Relaxed crystal structures

ScS (P63/mmc), no spin, relaxed in r2SCAN:
{"group": "P6_3/mmc", "cell": {"a": 3.641, "c": 12.365}, "sites": [["Sc", "4f", "1/3", "2/3", 0.6165], ["S", "2a", 0, 0, 0], ["S", "2c", "1/3", "2/3", 0.25]]}
